Relaxed structures from a DFT study of the aqueous equilibrium [Si(C6H4O2)2(OH)]⁻ + H2O ⇌ [Si(C6H4O2)2(OH)2]²⁻ + H⁺; ligand, in any protonation state: catecholate

They can include metastable forms and fragments. Learned potentials proposed many of the starting structures.

A dissolved species (12 C, 10 H, 6 O and 1 Si atoms, charge -2, singlet), relaxed in B3LYP-D4 in a continuum of water:
29
pbc="F F F"
Si 0.461 -1.287 -0.931
O 1.065 0.449 -0.676
C 0.372 1.343 -1.395
C 0.538 2.727 -1.359
C -0.267 3.54 -2.182
C -1.224 2.967 -3.023
C -1.397 1.57 -3.061
C -0.601 0.762 -2.249
O -0.654 -0.577 -2.183
H 1.289 3.166 -0.697
H -0.139 4.625 -2.156
H -1.847 3.604 -3.658
H -2.144 1.112 -3.715
O -0.883 -0.962 0.306
C -0.459 -1.103 1.57
C -1.212 -0.852 2.717
C -0.626 -1.05 3.983
C 0.695 -1.491 4.09
C 1.46 -1.743 2.934
C 0.883 -1.55 1.68
O 1.488 -1.751 0.499
H -2.245 -0.507 2.623
H -1.214 -0.855 4.884
H 1.144 -1.641 5.076
H 2.495 -2.087 3.008
O -0.152 -2.891 -1.233
O 1.772 -1.619 -2.032
H 2.381 -0.87 -2.062
H -0.981 -3.028 -0.758

A dissolved species (12 C, 12 H, 7 O and 1 Si atoms, charge -2, singlet), relaxed in B3LYP-D4 in a continuum of water:
32
pbc="F F F"
Si 1.324 0.596 1.797
O 1.166 1.046 0.038
C -0.065 1.438 -0.316
C -0.478 1.753 -1.608
C -1.818 2.129 -1.83
C -2.72 2.186 -0.765
C -2.306 1.864 0.543
C -0.982 1.486 0.767
O -0.452 1.129 1.94
H 0.237 1.698 -2.434
H -2.147 2.379 -2.842
H -3.758 2.48 -0.943
H -3.01 1.898 1.379
O 0.738 -1.113 1.479
C 0.331 -1.611 0.297
C -1.024 -1.868 0.045
C -1.451 -2.408 -1.175
C -0.512 -2.699 -2.169
C 0.847 -2.451 -1.935
C 1.277 -1.913 -0.718
O 2.606 -1.696 -0.519
H -1.745 -1.627 0.83
H -2.514 -2.594 -1.346
H -0.829 -3.119 -3.127
H 1.595 -2.671 -2.702
O 2.97 -0.021 1.439
O 1.354 0.203 3.5
O 1.922 2.222 2.136
H 2.761 -1.063 0.257
H 3.568 0.714 1.249
H 1.032 -0.695 3.649
H 2.084 2.33 3.082

A dissolved species (12 C, 10 H, 6 O and 1 Si atoms, charge -2, singlet), relaxed in B3LYP-D4 in a continuum of water:
29
pbc="F F F"
Si 0.047 1.454 0.447
O 0.689 0.532 -1.005
C 1.889 -0.018 -0.781
C 2.621 -0.784 -1.688
C 3.877 -1.295 -1.304
C 4.385 -1.039 -0.028
C 3.649 -0.267 0.892
C 2.406 0.241 0.516
O 1.599 0.989 1.282
H 2.215 -0.979 -2.684
H 4.453 -1.895 -2.013
H 5.361 -1.438 0.263
H 4.039 -0.062 1.893
O -0.673 -0.122 1.107
C -1.879 -0.392 0.588
C -2.648 -1.525 0.853
C -3.905 -1.666 0.232
C -4.377 -0.683 -0.642
C -3.602 0.462 -0.914
C -2.358 0.606 -0.301
O -1.518 1.639 -0.464
H -2.27 -2.288 1.538
H -4.51 -2.553 0.437
H -5.352 -0.799 -1.122
H -3.964 1.236 -1.596
O -0.496 2.324 1.868
O 0.674 2.928 -0.245
H -0.879 1.72 2.517
H 0.528 3.671 0.354

A dissolved species (12 C, 10 H, 6 O and 1 Si atoms, charge -2, singlet), relaxed in B3LYP-D4 in a continuum of water:
29
pbc="F F F"
Si 0.906 -0.05 1.236
O -0.321 -1.201 0.504
C -1.575 -0.941 0.896
C -2.72 -1.625 0.487
C -3.975 -1.232 0.99
C -4.076 -0.167 1.889
C -2.923 0.528 2.304
C -1.678 0.141 1.809
O -0.5 0.705 2.115
H -2.631 -2.457 -0.218
H -4.874 -1.766 0.671
H -5.054 0.133 2.275
H -2.991 1.363 3.007
O 2.143 -0.789 0.126
C 2.183 -0.218 -1.087
C 2.999 -0.612 -2.147
C 2.934 0.09 -3.366
C 2.061 1.171 -3.514
C 1.234 1.572 -2.446
C 1.296 0.88 -1.237
O 0.575 1.149 -0.139
H 3.68 -1.459 -2.021
H 3.573 -0.217 -4.199
H 2.016 1.712 -4.462
H 0.548 2.417 -2.553
O 1.248 -1.238 2.469
O 2.018 1.079 1.985
H 1.885 -0.89 3.106
H 2.019 1.923 1.517

A dissolved species (12 C, 10 H, 6 O and 1 Si atoms, charge -2, singlet), relaxed in B3LYP-D4 in a continuum of water:
29
pbc="F F F"
Si 0.921 -0.906 -1.113
O 0.099 -0.622 -2.728
C -0.674 0.469 -2.724
C -1.484 0.932 -3.762
C -2.224 2.113 -3.566
C -2.155 2.813 -2.358
C -1.338 2.348 -1.309
C -0.61 1.183 -1.508
O 0.227 0.602 -0.609
H -1.534 0.382 -4.705
H -2.863 2.483 -4.373
H -2.738 3.728 -2.222
H -1.272 2.884 -0.359
O 1.812 -0.986 0.407
C 1.29 -0.951 1.668
C 1.436 0.2 2.449
C 0.967 0.254 3.77
C 0.342 -0.873 4.312
C 0.19 -2.032 3.543
C 0.652 -2.119 2.206
O 0.512 -3.215 1.482
H 1.937 1.063 2.001
H 1.094 1.165 4.361
H -0.031 -0.854 5.341
H -0.297 -2.915 3.97
O 0.019 -2.277 -0.874
O 2.377 -0.993 -1.956
H 3.121 -1.156 -1.359
H 0.223 -2.722 0.015

A dissolved species (12 C, 12 H, 7 O and 1 Si atoms, charge -2, singlet), relaxed in B3LYP-D4 in a continuum of water:
32
pbc="F F F"
Si 2.181 -0.689 -0.4
O -0.283 -1.469 -2.76
C -1.077 -1.345 -1.662
C -2.435 -1.054 -1.83
C -3.284 -0.933 -0.723
C -2.772 -1.106 0.566
C -1.413 -1.396 0.739
C -0.546 -1.519 -0.357
O 0.754 -1.821 -0.186
H -2.818 -0.92 -2.845
H -4.342 -0.704 -0.873
H -3.423 -1.012 1.439
H -0.994 -1.526 1.739
O 1.881 -0.066 1.327
C 1.002 0.94 1.369
C 0.503 1.552 2.52
C -0.449 2.583 2.396
C -0.892 2.993 1.136
C -0.388 2.382 -0.03
C 0.555 1.364 0.09
O 1.099 0.68 -0.925
H 0.847 1.22 3.503
H -0.843 3.061 3.296
H -1.634 3.792 1.049
H -0.732 2.689 -1.021
O 3.202 -1.962 0.225
O 3.582 0.361 -0.621
O 2.224 -1.24 -2.106
H 2.671 -2.725 0.487
H 4.394 -0.106 -0.383
H 0.698 -1.406 -2.513
H 2.733 -0.62 -2.646

A dissolved species (12 C, 10 H, 6 O and 1 Si atoms, charge -2, singlet), relaxed in B3LYP-D4 in a continuum of water:
29
pbc="F F F"
Si -0.454 0.157 -0.382
O -0.173 -2.998 -1.21
C -0.958 -3.199 -0.125
C -1.615 -4.429 0.036
C -2.415 -4.686 1.153
C -2.58 -3.702 2.132
C -1.929 -2.472 1.989
C -1.114 -2.209 0.882
O -0.432 -1.027 0.83
H -1.482 -5.186 -0.742
H -2.913 -5.654 1.251
H -3.208 -3.887 3.007
H -2.032 -1.692 2.747
O -0.427 3.318 0.497
C 0.783 3.311 -0.112
C 1.376 4.529 -0.48
C 2.636 4.572 -1.084
C 3.327 3.383 -1.337
C 2.751 2.162 -0.974
C 1.495 2.107 -0.358
O 1.011 0.897 0.051
H 0.821 5.45 -0.281
H 3.073 5.535 -1.358
H 4.311 3.401 -1.812
H 3.275 1.219 -1.151
O -0.354 -0.584 -1.791
O -1.615 1.226 -0.155
H -0.192 -1.977 -1.493
H -0.965 2.435 0.271

A dissolved species with 12 outer waters (12 C, 34 H, 18 O and 1 Si atoms, charge -2, singlet), relaxed in B3LYP-D4 in a continuum of water:
65
pbc="F F F"
Si -0.109 0.47 0.237
O -1.452 -0.58 -0.448
C -2.652 -0.311 0.098
C -3.846 -0.971 -0.182
C -5.019 -0.562 0.48
C -4.987 0.487 1.403
C -3.78 1.154 1.687
C -2.621 0.749 1.031
O -1.393 1.28 1.196
H -3.861 -1.792 -0.903
H -5.962 -1.073 0.268
H -5.903 0.797 1.911
H -3.742 1.974 2.408
O 1.031 -0.352 -0.894
C 1.146 0.265 -2.088
C 1.952 -0.155 -3.142
C 1.953 0.594 -4.334
C 1.158 1.737 -4.455
C 0.34 2.158 -3.39
C 0.337 1.418 -2.21
O -0.398 1.685 -1.114
H 2.568 -1.05 -3.035
H 2.583 0.275 -5.169
H 1.167 2.312 -5.385
H -0.289 3.047 -3.477
O 0.19 -0.715 1.482
O 1.132 1.532 0.907
H 1.123 -0.983 1.606
H 1.165 2.388 0.459
O -0.48 4.327 -0.285
H -0.619 4.214 0.679
H -0.499 3.406 -0.632
O 1.2 2.051 3.545
H 0.612 1.347 3.899
H 1.186 1.868 2.565
O 3.716 0.701 1.152
H 2.788 1.008 0.991
H 3.894 0.989 2.075
O -1.027 3.637 2.453
H -0.239 3.419 2.985
H -1.232 2.768 2.023
O 1.618 -2.957 -0.608
H 0.838 -3.252 -0.086
H 1.414 -2.002 -0.786
O 2.816 -1.834 1.749
H 2.596 -2.304 0.919
H 3.241 -0.987 1.469
O 3.84 1.441 3.867
H 4.309 2.261 4.081
H 2.88 1.692 3.841
O -1.645 -1.237 -3.054
H -1.549 -0.993 -2.096
H -0.892 -0.806 -3.487
O -0.671 -3.235 1.008
H -0.455 -2.283 1.208
H -0.511 -3.705 1.839
O -0.567 -0.086 3.987
H -0.248 -0.814 4.541
H -0.331 -0.35 3.055
O -1.235 -3.982 -3.302
H -1.384 -3.013 -3.208
H -0.26 -4.085 -3.235
O 1.563 -4.159 -3.039
H 1.626 -3.754 -2.134
H 1.878 -5.069 -2.931
